Relaxed crystal structures

Nd2Re3B6 (C2/c), relaxed in r2SCAN:
{"group": "C2/c", "cell": {"a": 6.8, "b": 10.607, "c": 7.592, "beta": 91.02}, "sites": [["Nd", "8f", 0.2324, 0.1743, 0.1741], ["Re", "4e", 0, 0.9161, 0.25], ["Re", "8f", 0.1025, 0.4082, 0.4122], ["B", "8f", 0.1051, 0.0454, 0.4668], ["B", "8f", 0.128, 0.2135, 0.5205], ["B", "8f", 0.1975, 0.4541, 0.1321]]}

ReMnB4 (Pmma), relaxed in r2SCAN:
{"group": "Pmma", "cell": {"a": 7.246, "b": 2.864, "c": 4.891}, "sites": [["Mn", "2e", 0.25, 0, 0.3365], ["Re", "2f", 0.25, 0.5, 0.8301], ["B", "4i", 0.543, 0, 0.3346], ["B", "4j", 0.5536, 0.5, 0.8288]]}

ReB3 (P-6m2), relaxed in PBEsol:
{"group": "P-6m2", "cell": {"a": 2.902, "c": 4.564}, "sites": [["Re", "1a", 0, 0, 0], ["B", "1b", 0, 0, 0.5], ["B", "2h", "1/3", "2/3", 0.3182]]}

WReB4 (Pmma), relaxed in r2SCAN:
{"group": "Pmma", "cell": {"a": 7.596, "b": 2.907, "c": 5.042}, "sites": [["W", "2e", 0.25, 0, 0.3334], ["Re", "2f", 0.25, 0.5, 0.8329], ["B", "4i", 0.5448, 0, 0.3316], ["B", "4j", 0.5428, 0.5, 0.8348]]}

ReCoB4 (Pmma), relaxed in PBEsol:
{"group": "Pmma", "cell": {"a": 7.102, "b": 2.925, "c": 4.806}, "sites": [["Co", "2e", 0.25, 0, 0.3354], ["Re", "2f", 0.25, 0.5, 0.8248], ["B", "4i", 0.5442, 0, 0.333], ["B", "4j", 0.5596, 0.5, 0.824]]}

CrReB4 (Pmma), relaxed in r2SCAN:
{"group": "Pmma", "cell": {"a": 7.343, "b": 2.859, "c": 4.922}, "sites": [["Cr", "2e", 0.25, 0, 0.3337], ["Re", "2f", 0.25, 0.5, 0.8316], ["B", "4i", 0.5413, 0, 0.334], ["B", "4j", 0.5498, 0.5, 0.8313]]}

ReFeB4 (Pmma), relaxed in PBEsol:
{"group": "Pmma", "cell": {"a": 7.137, "b": 2.871, "c": 4.849}, "sites": [["Fe", "2e", 0.25, 0, 0.3383], ["Re", "2f", 0.25, 0.5, 0.8263], ["B", "4i", 0.5437, 0, 0.3341], ["B", "4j", 0.5585, 0.5, 0.8263]]}

Re7MnB16 (Pmma), relaxed in r2SCAN:
{"group": "Pmma", "cell": {"a": 7.411, "b": 2.89, "c": 19.975}, "sites": [["Mn", "2e", 0.25, 0, 0.4593], ["Re", "2e", 0.25, 0, 0.706], ["Re", "2e", 0.25, 0, 0.2104], ["Re", "2e", 0.25, 0, 0.958], ["Re", "2f", 0.25, 0.5, 0.5803], ["Re", "2f", 0.25, 0.5, 0.3365], ["Re", "2f", 0.25, 0.5, 0.8319], ["Re", "2f", 0.25, 0.5, 0.0841], ["B", "4i", 0.5441, 0, 0.4597], ["B", "4i", 0.5481, 0, 0.7057], ["B", "4i", 0.5481, 0, 0.2102], ["B", "4i", 0.5482, 0, 0.958], ["B", "4j", 0.5535, 0.5, 0.5799], ["B", "4j", 0.548, 0.5, 0.3362], ["B", "4j", 0.5482, 0.5, 0.8319], ["B", "4j", 0.5482, 0.5, 0.0841]]}

Re7MnB16 (P-6m2), relaxed in r2SCAN:
{"group": "P-6m2", "cell": {"a": 2.893, "c": 29.58}, "sites": [["Mn", "1c", "1/3", "2/3", 0], ["Re", "2i", "2/3", "1/3", 0.1213], ["Re", "2h", "1/3", "2/3", 0.2476], ["Re", "2i", "2/3", "1/3", 0.3739], ["Re", "1d", "1/3", "2/3", 0.5], ["B", "2i", "2/3", "1/3", 0.0466], ["B", "2h", "1/3", "2/3", 0.0702], ["B", "2h", "1/3", "2/3", 0.1725], ["B", "2i", "2/3", "1/3", 0.1967], ["B", "2i", "2/3", "1/3", 0.2986], ["B", "2h", "1/3", "2/3", 0.3228], ["B", "2h", "1/3", "2/3", 0.4247], ["B", "2i", "2/3", "1/3", 0.449]]}

Re7MnB16 (P-6m2), relaxed in r2SCAN:
{"group": "P-6m2", "cell": {"a": 5.775, "c": 7.41}, "sites": [["Mn", "1a", 0, 0, 0], ["Re", "3j", 0.4997, 0.5003, 0], ["Re", "1f", "2/3", "1/3", 0.5], ["Re", "3k", 0.1653, 0.8347, 0.5], ["B", "2g", 0, 0, 0.2904], ["B", "6n", 0.4999, 0.5001, 0.2978], ["B", "2i", "2/3", "1/3", 0.2014], ["B", "6n", 0.1649, 0.8351, 0.1993]]}
